Relaxed structures: Cmcm CrB(021) on P63/mmc MoS2(0001)

5 cells of CrB(021) on 8 of MoS2(0001), with [31-2] along [11-20]; the film is strained by +1.8% and −2.7% in the plane and +0.4% along its normal. The learned potential PET-MAD placed the film on the substrate, for up to three pairs of terminations. DFT then relaxed up to 6 Å on each side of the interface, with the rest of the substrate held and the rest of the film rigid, and the same atoms of each slab alone.

The interface (50 B, 50 Cr, 32 Mo and 64 S atoms), relaxed in r2SCAN+rVV10:
196
Lattice="-6.3495 0 0 3.1748 -10.9977 0 0 0 48" pbc="T T F"
S -1.589 -10.08 6.966
S 1.586 -10.08 6.966
S -3.176 -7.33 6.966
S -0.001 -7.33 6.966
S -4.763 -4.581 6.966
S -1.589 -4.581 6.966
S -3.176 -1.832 6.966
S -0.001 -1.832 6.966
Mo -3.177 -9.164 8.521
Mo -0.002 -9.164 8.521
Mo -1.59 -6.415 8.521
Mo 1.585 -6.415 8.521
Mo -3.177 -3.666 8.521
Mo -0.002 -3.666 8.521
Mo -4.764 -0.916 8.521
Mo -1.59 -0.916 8.521
S -1.589 -10.079 10.077
S 1.585 -10.079 10.077
S -3.177 -7.33 10.077
S -0.002 -7.33 10.077
S -4.764 -4.58 10.077
S -1.589 -4.58 10.077
S -3.177 -1.831 10.077
S -0.002 -1.831 10.077
S -3.175 -9.165 13.127
S 0 -9.165 13.127
S -1.587 -6.415 13.127
S 1.587 -6.415 13.127
S -3.175 -3.666 13.127
S 0 -3.666 13.127
S -4.762 -0.916 13.127
S -1.587 -0.916 13.127
Mo -1.587 -10.081 14.683
Mo 1.587 -10.081 14.683
Mo -3.175 -7.332 14.683
Mo 0 -7.332 14.683
Mo -4.762 -4.582 14.683
Mo -1.587 -4.582 14.683
Mo -3.175 -1.833 14.683
Mo 0 -1.833 14.683
S -3.175 -9.165 16.238
S 0 -9.165 16.238
S -1.587 -6.415 16.238
S 1.587 -6.415 16.238
S -3.175 -3.666 16.238
S 0 -3.666 16.238
S -4.762 -0.916 16.238
S -1.587 -0.916 16.238
S -1.587 -10.081 19.328
S 1.587 -10.081 19.328
S -3.175 -7.332 19.328
S 0 -7.332 19.328
S -4.762 -4.582 19.328
S -1.587 -4.582 19.328
S -3.175 -1.833 19.328
S 0 -1.833 19.328
Mo -3.175 -9.165 20.884
Mo 0 -9.165 20.884
Mo -1.587 -6.415 20.884
Mo 1.587 -6.415 20.884
Mo -3.175 -3.666 20.884
Mo 0 -3.666 20.884
Mo -4.762 -0.916 20.884
Mo -1.587 -0.916 20.884
S -1.587 -10.081 22.439
S 1.587 -10.081 22.439
S -3.175 -7.332 22.439
S 0 -7.332 22.439
S -4.762 -4.582 22.439
S -1.587 -4.582 22.439
S -3.175 -1.833 22.439
S 0 -1.833 22.439
S -1.545 -6.359 25.418
S 1.637 -6.381 25.407
S -3.14 -9.195 25.518
S 0.106 -9.187 25.538
S -3.138 -3.576 25.476
S 0.054 -3.565 25.507
S -4.71 -0.896 25.575
S -1.475 -0.895 25.649
Mo -3.127 -7.301 26.961
Mo 0.056 -7.264 26.967
Mo -4.725 -4.577 26.991
Mo -1.545 -4.527 26.988
Mo -1.534 -10.035 27.071
Mo -3.124 -1.786 27.104
Mo 1.687 -10.061 27.177
Mo 0.113 -1.842 27.188
S -1.563 -6.353 28.506
S 0.037 -9.044 28.603
S 1.671 -6.403 28.568
S -3.151 -3.675 28.576
S -3.037 -9.042 28.666
S 0.082 -3.777 28.687
S -4.567 -0.789 28.755
S -1.502 -1.055 28.867
Cr 0.487 -1.775 30.548
Cr 1.738 -10.559 30.587
Cr -0.18 -8.458 30.707
Cr -2.066 -6.23 30.69
Cr -3.938 -4.002 30.654
Cr -0.723 -10.967 30.865
Cr -2.62 -8.741 30.881
Cr 1.835 -6.527 30.864
Cr -0.064 -4.344 30.862
Cr -1.991 -2.159 30.852
B -2.66 -10.756 31.456
B 1.781 -8.548 31.471
B -0.105 -6.384 31.464
B -1.998 -4.188 31.478
B -3.922 -1.975 31.467
B -0.686 -0.887 32.038
B 0.596 -9.702 32.101
B -1.321 -7.492 32.113
B -3.234 -5.289 32.097
B -5.147 -3.075 32.057
Cr -0.751 -2.931 32.849
Cr -2.652 -0.739 32.847
Cr -1.385 -9.556 32.882
Cr -3.293 -7.352 32.878
Cr 1.155 -5.139 32.873
Cr -5.144 -1.121 33.044
Cr 2.49 -9.926 33.065
Cr 0.579 -7.72 33.091
Cr -1.329 -5.522 33.079
Cr -3.243 -3.32 33.07
B -5.182 -3.135 33.849
B -0.728 -0.94 33.844
B 0.547 -9.744 33.868
B -1.361 -7.539 33.875
B -3.269 -5.338 33.867
B -0.687 -10.893 34.418
B -2.593 -8.688 34.422
B 1.849 -6.485 34.423
B -0.054 -4.281 34.418
B -1.955 -2.082 34.413
Cr -2.634 -10.716 35.215
Cr 1.812 -8.519 35.225
Cr -0.094 -6.316 35.225
Cr -2 -4.116 35.219
Cr -3.905 -1.92 35.214
Cr -0.681 -8.897 35.394
Cr -2.586 -6.697 35.394
Cr -4.491 -4.498 35.394
Cr -0.047 -2.298 35.394
Cr -1.951 -0.099 35.394
B -0.715 -10.923 36.188
B -2.619 -8.724 36.188
B 1.825 -6.524 36.188
B -0.08 -4.324 36.188
B -1.985 -2.125 36.188
B 2.508 -9.858 36.742
B 0.603 -7.658 36.742
B -1.302 -5.458 36.742
B -3.207 -3.259 36.742
B -5.112 -1.06 36.742
Cr 0.569 -9.673 37.519
Cr -1.336 -7.473 37.519
Cr -3.241 -5.274 37.519
Cr -5.146 -3.074 37.519
Cr -0.701 -0.875 37.519
Cr -1.93 -10.069 37.702
Cr -3.835 -7.869 37.702
Cr 0.609 -5.67 37.702
Cr -1.295 -3.47 37.702
Cr -3.2 -1.271 37.702
B 2.481 -9.884 38.53
B 0.576 -7.684 38.53
B -1.329 -5.485 38.53
B -3.234 -3.285 38.53
B -5.139 -1.086 38.53
B -0.636 -8.807 39.057
B -2.541 -6.608 39.057
B -4.445 -4.408 39.057
B -0.001 -2.209 39.057
B -1.906 -0.009 39.057
Cr -0.683 -10.833 39.815
Cr -2.588 -8.633 39.815
Cr 1.856 -6.434 39.815
Cr -0.048 -4.234 39.815
Cr -1.953 -2.035 39.815
Cr 1.251 -9.04 40.047
Cr -0.653 -6.841 40.047
Cr -2.558 -4.641 40.047
Cr -4.463 -2.442 40.047
Cr -0.019 -0.242 40.047
B -0.743 -8.922 40.797
B -2.647 -6.722 40.797
B -4.552 -4.522 40.797
B -0.108 -2.323 40.797
B -2.013 -0.123 40.797
B -1.993 -10.033 41.121
B -3.898 -7.834 41.121
B 0.546 -5.634 41.121
B -1.359 -3.435 41.121
B -3.263 -1.235 41.121

The strained slab of Cmcm CrB(021) alone (50 B and 50 Cr atoms), relaxed in r2SCAN+rVV10:
100
Lattice="-6.3495 0 0 3.1748 -10.9977 0 0 0 24" pbc="T T F"
Cr 1.725 -10.612 6.772
Cr -0.18 -8.413 6.772
Cr -2.085 -6.213 6.772
Cr -3.989 -4.013 6.772
Cr 0.455 -1.814 6.772
Cr -0.613 -10.84 6.962
Cr -2.518 -8.641 6.962
Cr -4.423 -6.441 6.962
Cr 0.022 -4.242 6.962
Cr -1.883 -2.042 6.962
B -2.613 -10.715 7.479
B 1.831 -8.515 7.479
B -0.073 -6.316 7.479
B -1.978 -4.116 7.479
B -3.883 -1.917 7.479
B 0.644 -9.627 8.202
B -1.26 -7.428 8.202
B -3.165 -5.228 8.202
B -5.07 -3.029 8.202
B -0.626 -0.829 8.202
Cr -1.346 -9.497 8.964
Cr -3.25 -7.298 8.964
Cr 1.194 -5.098 8.964
Cr -0.711 -2.899 8.964
Cr -2.615 -0.699 8.964
Cr 2.53 -9.871 9.16
Cr 0.625 -7.671 9.16
Cr -1.28 -5.472 9.16
Cr -3.185 -3.272 9.16
Cr -5.089 -1.073 9.16
B 0.592 -9.684 9.964
B -1.313 -7.485 9.964
B -3.218 -5.285 9.964
B -5.123 -3.086 9.964
B -0.678 -0.886 9.964
B -0.641 -10.834 10.521
B -2.546 -8.634 10.521
B -4.451 -6.435 10.521
B -0.006 -4.235 10.521
B -1.911 -2.036 10.521
Cr -2.587 -10.666 11.31
Cr 1.858 -8.466 11.31
Cr -0.047 -6.267 11.31
Cr -1.952 -4.067 11.31
Cr -3.857 -1.868 11.31
Cr -0.638 -8.847 11.496
Cr -2.543 -6.648 11.496
Cr -4.448 -4.448 11.496
Cr -0.003 -2.249 11.496
Cr -1.908 -0.049 11.496
B -0.671 -10.873 12.29
B -2.576 -8.674 12.29
B 1.869 -6.474 12.29
B -0.036 -4.275 12.29
B -1.941 -2.075 12.29
B 2.551 -9.808 12.844
B 0.646 -7.608 12.844
B -1.258 -5.409 12.844
B -3.163 -3.209 12.844
B -5.068 -1.01 12.844
Cr 0.612 -9.623 13.621
Cr -1.293 -7.424 13.621
Cr -3.198 -5.224 13.621
Cr -5.103 -3.025 13.621
Cr -0.658 -0.825 13.621
Cr -1.887 -10.019 13.804
Cr -3.792 -7.82 13.804
Cr 0.653 -5.62 13.804
Cr -1.252 -3.421 13.804
Cr -3.157 -1.221 13.804
B 2.524 -9.834 14.632
B 0.619 -7.635 14.632
B -1.285 -5.435 14.632
B -3.19 -3.236 14.632
B -5.095 -1.036 14.632
B 1.313 -10.957 15.158
B -0.592 -8.758 15.158
B -2.497 -6.558 15.158
B -4.402 -4.359 15.158
B 0.043 -2.159 15.158
Cr -0.64 -10.783 15.916
Cr -2.545 -8.584 15.916
Cr -4.45 -6.384 15.916
Cr -0.005 -4.185 15.916
Cr -1.91 -1.985 15.916
Cr 1.295 -8.991 16.149
Cr -0.61 -6.791 16.149
Cr -2.515 -4.591 16.149
Cr -4.42 -2.392 16.149
Cr 0.025 -0.192 16.149
B -0.699 -8.872 16.899
B -2.604 -6.672 16.899
B -4.509 -4.473 16.899
B -0.064 -2.273 16.899
B -1.969 -0.074 16.899
B -1.95 -9.984 17.223
B -3.855 -7.784 17.223
B 0.59 -5.585 17.223
B -1.315 -3.385 17.223
B -3.22 -1.185 17.223

The interface (50 B, 50 Cr, 32 Mo and 64 S atoms), relaxed in r2SCAN+rVV10:
196
Lattice="-6.3495 0 0 3.1748 -10.9977 0 0 0 48" pbc="T T F"
S -1.589 -10.08 6.914
S 1.586 -10.08 6.914
S -3.176 -7.33 6.914
S -0.001 -7.33 6.914
S -4.763 -4.581 6.914
S -1.589 -4.581 6.914
S -3.176 -1.832 6.914
S -0.001 -1.832 6.914
Mo -3.177 -9.164 8.47
Mo -0.002 -9.164 8.47
Mo -1.59 -6.415 8.47
Mo 1.585 -6.415 8.47
Mo -3.177 -3.666 8.47
Mo -0.002 -3.666 8.47
Mo -4.764 -0.916 8.47
Mo -1.59 -0.916 8.47
S -1.589 -10.079 10.025
S 1.585 -10.079 10.025
S -3.177 -7.33 10.025
S -0.002 -7.33 10.025
S -4.764 -4.58 10.025
S -1.589 -4.58 10.025
S -3.177 -1.831 10.025
S -0.002 -1.831 10.025
S -3.175 -9.165 13.075
S 0 -9.165 13.075
S -1.587 -6.415 13.075
S 1.587 -6.415 13.075
S -3.175 -3.666 13.075
S 0 -3.666 13.075
S -4.762 -0.916 13.075
S -1.587 -0.916 13.075
Mo -1.587 -10.081 14.631
Mo 1.587 -10.081 14.631
Mo -3.175 -7.332 14.631
Mo 0 -7.332 14.631
Mo -4.762 -4.582 14.631
Mo -1.587 -4.582 14.631
Mo -3.175 -1.833 14.631
Mo 0 -1.833 14.631
S -3.175 -9.165 16.186
S 0 -9.165 16.186
S -1.587 -6.415 16.186
S 1.587 -6.415 16.186
S -3.175 -3.666 16.186
S 0 -3.666 16.186
S -4.762 -0.916 16.186
S -1.587 -0.916 16.186
S -1.587 -10.081 19.276
S 1.587 -10.081 19.276
S -3.175 -7.332 19.276
S 0 -7.332 19.276
S -4.762 -4.582 19.276
S -1.587 -4.582 19.276
S -3.175 -1.833 19.276
S 0 -1.833 19.276
Mo -3.175 -9.165 20.832
Mo 0 -9.165 20.832
Mo -1.587 -6.415 20.832
Mo 1.587 -6.415 20.832
Mo -3.175 -3.666 20.832
Mo 0 -3.666 20.832
Mo -4.762 -0.916 20.832
Mo -1.587 -0.916 20.832
S -1.587 -10.081 22.388
S 1.587 -10.081 22.388
S -3.175 -7.332 22.388
S 0 -7.332 22.388
S -4.762 -4.582 22.388
S -1.587 -4.582 22.388
S -3.175 -1.833 22.388
S 0 -1.833 22.388
S -3.168 -3.685 25.344
S -1.591 -6.445 25.381
S -0.009 -3.663 25.377
S -4.786 -0.897 25.42
S 1.615 -6.486 25.461
S -1.62 -0.815 25.48
S -3.216 -9.206 25.557
S -0.022 -9.18 25.551
Mo -4.731 -4.56 26.917
Mo -1.609 -4.612 26.919
Mo -3.212 -1.888 26.922
Mo -1.595 -10.127 27.042
Mo -3.045 -7.36 27.006
Mo -0.101 -7.316 26.971
Mo -0.011 -1.835 26.956
Mo 1.528 -10.006 27.155
S 1.588 -6.395 28.409
S -0.029 -3.681 28.401
S -1.674 -0.99 28.485
S -3.126 -3.686 28.558
S -4.74 -1.04 28.582
S -1.492 -6.334 28.707
S -3.082 -9.287 28.767
S 0.277 -9.173 29.394
B 1.521 -5.979 30.212
B -0.325 -3.686 30.216
B -2.181 -1.405 30.24
B -0.961 -10.252 30.326
B -2.952 -8.137 30.293
Cr -2.391 -3.494 30.927
Cr -4.268 -1.268 30.943
Cr -0.493 -5.766 30.998
Cr -2.981 -10.139 31.084
Cr 1.421 -8.002 31.117
Cr -2.949 -6.201 31.182
Cr -4.833 -3.993 31.227
Cr 0.868 -10.513 31.324
Cr -1.058 -8.339 31.28
Cr -0.366 -1.756 31.266
B 1.468 -5.968 31.947
B -0.439 -3.766 31.931
B -2.326 -1.546 31.949
B -1.064 -10.337 32.029
B -2.981 -8.148 32.014
B 0.247 -7.065 32.54
B -1.672 -4.869 32.48
B -3.558 -2.661 32.479
B -5.443 -0.475 32.538
B 2.169 -9.275 32.585
Cr 0.217 -9.096 33.348
Cr -1.696 -6.888 33.304
Cr -3.604 -4.693 33.279
Cr -5.502 -2.501 33.282
Cr -1.04 -0.311 33.315
Cr 0.249 -5.091 33.503
Cr -1.647 -2.898 33.491
Cr -3.541 -0.705 33.521
Cr -2.28 -9.496 33.557
Cr -4.189 -7.291 33.551
B 2.127 -9.311 34.333
B 0.216 -7.1 34.312
B -1.688 -4.904 34.284
B -3.586 -2.716 34.284
B -5.489 -0.524 34.313
B 0.905 -10.456 34.869
B -1.003 -8.239 34.869
B -2.905 -6.039 34.86
B -4.807 -3.85 34.853
B -0.364 -1.663 34.861
Cr -1.038 -10.278 35.657
Cr -2.943 -8.079 35.657
Cr 1.502 -5.879 35.657
Cr -0.403 -3.679 35.657
Cr -2.308 -1.48 35.657
Cr 2.812 -10.659 35.842
Cr 0.907 -8.46 35.842
Cr -0.998 -6.26 35.842
Cr -2.903 -4.061 35.842
Cr -4.808 -1.861 35.842
B 0.873 -10.479 36.634
B -1.032 -8.28 36.634
B -2.937 -6.08 36.634
B -4.842 -3.881 36.634
B -0.397 -1.681 36.634
B -2.252 -9.418 37.186
B -4.157 -7.218 37.186
B 0.288 -5.019 37.186
B -1.617 -2.819 37.186
B -3.522 -0.62 37.186
Cr 2.157 -9.233 37.96
Cr 0.252 -7.034 37.96
Cr -1.653 -4.834 37.96
Cr -3.558 -2.635 37.96
Cr -5.463 -0.435 37.96
Cr -0.347 -9.633 38.172
Cr -2.252 -7.433 38.172
Cr -4.157 -5.233 38.172
Cr 0.288 -3.034 38.172
Cr -1.617 -0.834 38.172
B -2.291 -9.459 38.962
B -4.196 -7.26 38.962
B 0.248 -5.06 38.962
B -1.656 -2.861 38.962
B -3.561 -0.661 38.962
B 2.824 -10.596 39.474
B 0.919 -8.396 39.474
B -0.986 -6.197 39.474
B -2.891 -3.997 39.474
B -4.796 -1.798 39.474
Cr 0.893 -10.379 40.278
Cr -1.012 -8.18 40.278
Cr -2.917 -5.98 40.278
Cr -4.822 -3.78 40.278
Cr -0.377 -1.581 40.278
Cr -1.601 -10.818 40.464
Cr -3.506 -8.618 40.464
Cr 0.938 -6.419 40.464
Cr -0.966 -4.219 40.464
Cr -2.871 -2.02 40.464
B 2.763 -10.653 41.181
B 0.858 -8.453 41.181
B -1.047 -6.254 41.181
B -2.952 -4.054 41.181
B -4.857 -1.855 41.181

The strained slab of Cmcm CrB(021) alone (50 B and 50 Cr atoms), relaxed in r2SCAN+rVV10:
100
Lattice="-6.3495 0 0 3.1748 -10.9977 0 0 0 24" pbc="T T F"
B -0.99 -10.265 6.558
B -2.895 -8.066 6.558
B 1.55 -5.866 6.558
B -0.355 -3.667 6.558
B -2.26 -1.467 6.558
Cr -2.969 -10.102 7.279
Cr 1.476 -7.903 7.279
Cr -0.429 -5.703 7.279
Cr -2.334 -3.504 7.279
Cr -4.239 -1.304 7.279
Cr 0.869 -10.549 7.455
Cr -1.036 -8.349 7.455
Cr -2.94 -6.15 7.455
Cr -4.845 -3.95 7.455
Cr -0.401 -1.751 7.455
B -1.053 -10.329 8.265
B -2.958 -8.13 8.265
B 1.487 -5.93 8.265
B -0.418 -3.731 8.265
B -2.323 -1.531 8.265
B 2.152 -9.264 8.777
B 0.247 -7.065 8.777
B -1.658 -4.865 8.777
B -3.563 -2.666 8.777
B -5.467 -0.466 8.777
Cr 0.21 -9.083 9.557
Cr -1.694 -6.884 9.557
Cr -3.599 -4.684 9.557
Cr -5.504 -2.485 9.557
Cr -1.06 -0.285 9.557
Cr -2.292 -9.491 9.78
Cr -4.197 -7.291 9.78
Cr 0.247 -5.092 9.78
Cr -1.657 -2.892 9.78
Cr -3.562 -0.693 9.78
B 2.117 -9.303 10.556
B 0.212 -7.104 10.556
B -1.692 -4.904 10.556
B -3.597 -2.705 10.556
B -5.502 -0.505 10.556
B 0.899 -10.44 11.114
B -1.006 -8.241 11.114
B -2.911 -6.041 11.114
B -4.815 -3.842 11.114
B -0.371 -1.642 11.114
Cr -1.042 -10.269 11.909
Cr -2.947 -8.069 11.909
Cr 1.498 -5.87 11.909
Cr -0.407 -3.67 11.909
Cr -2.312 -1.471 11.909
Cr 2.808 -10.65 12.094
Cr 0.903 -8.451 12.094
Cr -1.002 -6.251 12.094
Cr -2.907 -4.052 12.094
Cr -4.812 -1.852 12.094
B 0.868 -10.47 12.886
B -1.037 -8.271 12.886
B -2.942 -6.072 12.886
B -4.846 -3.872 12.886
B -0.402 -1.672 12.886
B -2.257 -9.409 13.438
B -4.162 -7.209 13.438
B 0.283 -5.01 13.438
B -1.622 -2.81 13.438
B -3.526 -0.611 13.438
Cr 2.153 -9.224 14.212
Cr 0.248 -7.025 14.212
Cr -1.657 -4.825 14.212
Cr -3.562 -2.626 14.212
Cr -5.467 -0.426 14.212
Cr -0.351 -9.623 14.424
Cr -2.256 -7.424 14.424
Cr -4.161 -5.224 14.424
Cr 0.284 -3.025 14.424
Cr -1.621 -0.825 14.424
B -2.296 -9.45 15.214
B -4.201 -7.251 15.214
B 0.244 -5.051 15.214
B -1.661 -2.852 15.214
B -3.566 -0.652 15.214
B 2.819 -10.587 15.726
B 0.915 -8.387 15.726
B -0.99 -6.188 15.726
B -2.895 -3.988 15.726
B -4.8 -1.789 15.726
Cr 0.888 -10.37 16.53
Cr -1.017 -8.171 16.53
Cr -2.921 -5.971 16.53
Cr -4.826 -3.771 16.53
Cr -0.382 -1.572 16.53
Cr -1.606 -10.809 16.716
Cr -3.511 -8.609 16.716
Cr 0.934 -6.41 16.716
Cr -0.971 -4.21 16.716
Cr -2.876 -2.011 16.716
B 2.758 -10.644 17.433
B 0.853 -8.444 17.433
B -1.051 -6.245 17.433
B -2.956 -4.045 17.433
B -4.861 -1.845 17.433

The interface (50 B, 50 Cr, 32 Mo and 64 S atoms), relaxed in r2SCAN+rVV10:
196
Lattice="-6.3495 0 0 3.1748 -10.9977 0 0 0 48" pbc="T T F"
S -1.589 -10.08 7.01
S 1.586 -10.08 7.01
S -3.176 -7.33 7.01
S -0.001 -7.33 7.01
S -4.763 -4.581 7.01
S -1.589 -4.581 7.01
S -3.176 -1.832 7.01
S -0.001 -1.832 7.01
Mo -3.177 -9.164 8.566
Mo -0.002 -9.164 8.566
Mo -1.59 -6.415 8.566
Mo 1.585 -6.415 8.566
Mo -3.177 -3.666 8.566
Mo -0.002 -3.666 8.566
Mo -4.764 -0.916 8.566
Mo -1.59 -0.916 8.566
S -1.589 -10.079 10.121
S 1.585 -10.079 10.121
S -3.177 -7.33 10.121
S -0.002 -7.33 10.121
S -4.764 -4.58 10.121
S -1.589 -4.58 10.121
S -3.177 -1.831 10.121
S -0.002 -1.831 10.121
S -3.175 -9.165 13.171
S 0 -9.165 13.171
S -1.587 -6.415 13.171
S 1.587 -6.415 13.171
S -3.175 -3.666 13.171
S 0 -3.666 13.171
S -4.762 -0.916 13.171
S -1.587 -0.916 13.171
Mo -1.587 -10.081 14.727
Mo 1.587 -10.081 14.727
Mo -3.175 -7.332 14.727
Mo 0 -7.332 14.727
Mo -4.762 -4.582 14.727
Mo -1.587 -4.582 14.727
Mo -3.175 -1.833 14.727
Mo 0 -1.833 14.727
S -3.175 -9.165 16.282
S 0 -9.165 16.282
S -1.587 -6.415 16.282
S 1.587 -6.415 16.282
S -3.175 -3.666 16.282
S 0 -3.666 16.282
S -4.762 -0.916 16.282
S -1.587 -0.916 16.282
S -1.587 -10.081 19.372
S 1.587 -10.081 19.372
S -3.175 -7.332 19.372
S 0 -7.332 19.372
S -4.762 -4.582 19.372
S -1.587 -4.582 19.372
S -3.175 -1.833 19.372
S 0 -1.833 19.372
Mo -3.175 -9.165 20.928
Mo 0 -9.165 20.928
Mo -1.587 -6.415 20.928
Mo 1.587 -6.415 20.928
Mo -3.175 -3.666 20.928
Mo 0 -3.666 20.928
Mo -4.762 -0.916 20.928
Mo -1.587 -0.916 20.928
S -1.587 -10.081 22.483
S 1.587 -10.081 22.483
S -3.175 -7.332 22.483
S 0 -7.332 22.483
S -4.762 -4.582 22.483
S -1.587 -4.582 22.483
S -3.175 -1.833 22.483
S 0 -1.833 22.483
S -1.561 -6.396 25.502
S 1.657 -6.422 25.482
S -3.169 -3.624 25.505
S 0.015 -3.63 25.467
S -3.156 -9.193 25.624
S -0.034 -9.18 25.64
S -1.623 -0.878 25.551
S -4.79 -0.844 25.617
Mo -4.754 -4.575 27.023
Mo -1.547 -4.549 27.038
Mo -3.107 -7.325 27.055
Mo 0.057 -7.256 27.059
Mo -3.192 -1.832 27.111
Mo -0.043 -1.847 27.077
Mo 1.603 -10.085 27.158
Mo -1.646 -10.067 27.257
S 1.67 -6.397 28.588
S -1.505 -6.343 28.621
S -3.159 -3.698 28.609
S 0.008 -3.686 28.597
S 0.106 -8.984 28.711
S -4.812 -1.031 28.715
S -1.654 -0.94 28.66
S -3.232 -9.378 28.976
B 0.543 -8.384 30.469
B -1.313 -6.128 30.463
B -3.185 -3.837 30.473
B -5.067 -1.535 30.516
B 2.607 -10.35 30.56
B -1.826 -0.523 30.923
B -4.408 -4.912 31.026
B 0.055 -2.666 30.991
B -0.64 -9.413 31.12
B -2.525 -7.168 31.081
Cr 1.85 -7.058 31.753
Cr -0.04 -4.839 31.754
Cr -1.929 -2.61 31.777
Cr -3.841 -0.412 31.831
Cr -2.575 -9.214 31.865
Cr -0.648 -7.457 31.942
Cr -2.552 -5.232 31.931
Cr -4.458 -3.012 31.94
Cr 1.248 -9.646 31.98
Cr -0.016 -0.801 31.991
B -4.495 -5.052 32.745
B -0.042 -2.847 32.735
B -1.948 -0.65 32.748
B -0.669 -9.434 32.84
B -2.59 -7.228 32.797
B -1.9 -10.579 33.328
B -3.827 -8.36 33.306
B 0.625 -6.177 33.272
B -1.269 -3.977 33.27
B -3.164 -1.784 33.291
Cr 2.504 -10.389 34.133
Cr 0.599 -8.18 34.133
Cr -1.308 -5.981 34.12
Cr -3.214 -3.79 34.115
Cr -5.116 -1.593 34.124
Cr 0.022 -10.8 34.307
Cr -1.906 -8.585 34.313
Cr -3.809 -6.378 34.29
Cr 0.65 -4.184 34.269
Cr -1.248 -1.989 34.278
B -1.933 -10.607 35.093
B -3.849 -8.399 35.085
B 0.597 -6.199 35.07
B -1.3 -4.006 35.066
B -3.201 -1.814 35.076
B 1.288 -9.537 35.645
B -0.617 -7.338 35.645
B -2.522 -5.138 35.645
B -4.426 -2.939 35.645
B 0.018 -0.739 35.645
Cr -0.651 -9.365 36.439
Cr -2.556 -7.165 36.439
Cr -4.461 -4.966 36.439
Cr -0.016 -2.766 36.439
Cr -1.921 -0.567 36.439
Cr -3.151 -9.746 36.625
Cr 1.294 -7.546 36.625
Cr -0.611 -5.347 36.625
Cr -2.516 -3.147 36.625
Cr -4.421 -0.948 36.625
B 1.258 -9.569 37.41
B -0.647 -7.369 37.41
B -2.551 -5.17 37.41
B -4.456 -2.97 37.41
B -0.012 -0.771 37.41
B 0.028 -10.719 37.96
B -1.877 -8.52 37.96
B -3.782 -6.32 37.96
B 0.662 -4.121 37.96
B -1.242 -1.921 37.96
Cr -1.91 -10.526 38.767
Cr -3.815 -8.327 38.767
Cr 0.63 -6.127 38.767
Cr -1.275 -3.928 38.767
Cr -3.18 -1.728 38.767
Cr 1.971 -10.904 38.969
Cr 0.066 -8.705 38.969
Cr -1.839 -6.505 38.969
Cr -3.744 -4.306 38.969
Cr -5.649 -2.106 38.969
B -0.022 -10.765 39.718
B -1.927 -8.565 39.718
B -3.832 -6.366 39.718
B 0.613 -4.166 39.718
B -1.292 -1.967 39.718
B -3.104 -9.662 40.46
B 1.341 -7.463 40.46
B -0.564 -5.263 40.46
B -2.469 -3.063 40.46
B -4.374 -0.864 40.46
Cr 1.244 -9.535 40.949
Cr -0.661 -7.335 40.949
Cr -2.566 -5.136 40.949
Cr -4.471 -2.936 40.949
Cr -0.026 -0.736 40.949
Cr -1.096 -9.774 41.156
Cr -3.001 -7.574 41.156
Cr 1.444 -5.375 41.156
Cr -0.461 -3.175 41.156
Cr -2.366 -0.976 41.156

The strained slab of Cmcm CrB(021) alone (50 B and 50 Cr atoms), relaxed in r2SCAN+rVV10:
100
Lattice="-6.3495 0 0 3.1748 -10.9977 0 0 0 24" pbc="T T F"
B 2.576 -10.395 6.73
B 0.671 -8.195 6.73
B -1.234 -5.996 6.73
B -3.139 -3.796 6.73
B -5.044 -1.597 6.73
B -0.57 -9.296 7.058
B -2.475 -7.096 7.058
B -4.38 -4.897 7.058
B 0.065 -2.697 7.058
B -1.84 -0.498 7.058
Cr -2.573 -9.198 7.829
Cr 1.871 -6.998 7.829
Cr -0.033 -4.799 7.829
Cr -1.938 -2.599 7.829
Cr -3.843 -0.399 7.829
Cr 1.26 -9.606 8.063
Cr -0.645 -7.406 8.063
Cr -2.55 -5.207 8.063
Cr -4.454 -3.007 8.063
Cr -0.01 -0.807 8.063
B -0.69 -9.43 8.816
B -2.595 -7.23 8.816
B -4.499 -5.03 8.816
B -0.055 -2.831 8.816
B -1.96 -0.631 8.816
B -1.899 -10.55 9.354
B -3.804 -8.351 9.354
B 0.641 -6.151 9.354
B -1.264 -3.951 9.354
B -3.169 -1.752 9.354
Cr 2.506 -10.37 10.195
Cr 0.601 -8.171 10.195
Cr -1.304 -5.971 10.195
Cr -3.209 -3.772 10.195
Cr -5.114 -1.572 10.195
Cr 0.02 -10.762 10.363
Cr -1.885 -8.562 10.363
Cr -3.79 -6.363 10.363
Cr 0.654 -4.163 10.363
Cr -1.25 -1.964 10.363
B -1.928 -10.579 11.145
B -3.833 -8.38 11.145
B 0.612 -6.18 11.145
B -1.293 -3.981 11.145
B -3.198 -1.781 11.145
B 1.299 -9.512 11.711
B -0.606 -7.312 11.711
B -2.511 -5.112 11.711
B -4.416 -2.913 11.711
B 0.029 -0.713 11.711
Cr -0.641 -9.339 12.506
Cr -2.546 -7.139 12.506
Cr -4.45 -4.94 12.506
Cr -0.006 -2.74 12.506
Cr -1.911 -0.541 12.506
Cr -3.14 -9.72 12.692
Cr 1.304 -7.521 12.692
Cr -0.601 -5.321 12.692
Cr -2.506 -3.122 12.692
Cr -4.41 -0.922 12.692
B 1.269 -9.543 13.477
B -0.636 -7.343 13.477
B -2.541 -5.144 13.477
B -4.446 -2.944 13.477
B -0.001 -0.745 13.477
B 0.038 -10.694 14.026
B -1.867 -8.494 14.026
B -3.772 -6.294 14.026
B 0.673 -4.095 14.026
B -1.232 -1.895 14.026
Cr -1.899 -10.5 14.833
Cr -3.804 -8.301 14.833
Cr 0.641 -6.101 14.833
Cr -1.264 -3.902 14.833
Cr -3.169 -1.702 14.833
Cr 1.981 -10.878 15.036
Cr 0.076 -8.679 15.036
Cr -1.829 -6.479 15.036
Cr -3.733 -4.28 15.036
Cr -5.638 -2.08 15.036
B -0.012 -10.739 15.785
B -1.917 -8.539 15.785
B -3.822 -6.34 15.785
B 0.623 -4.14 15.785
B -1.282 -1.941 15.785
B -3.093 -9.636 16.527
B 1.351 -7.437 16.527
B -0.554 -5.237 16.527
B -2.458 -3.038 16.527
B -4.363 -0.838 16.527
Cr 1.255 -9.509 17.016
Cr -0.65 -7.309 17.016
Cr -2.555 -5.11 17.016
Cr -4.46 -2.91 17.016
Cr -0.015 -0.711 17.016
Cr -1.086 -9.748 17.223
Cr -2.991 -7.549 17.223
Cr 1.454 -5.349 17.223
Cr -0.451 -3.15 17.223
Cr -2.356 -0.95 17.223
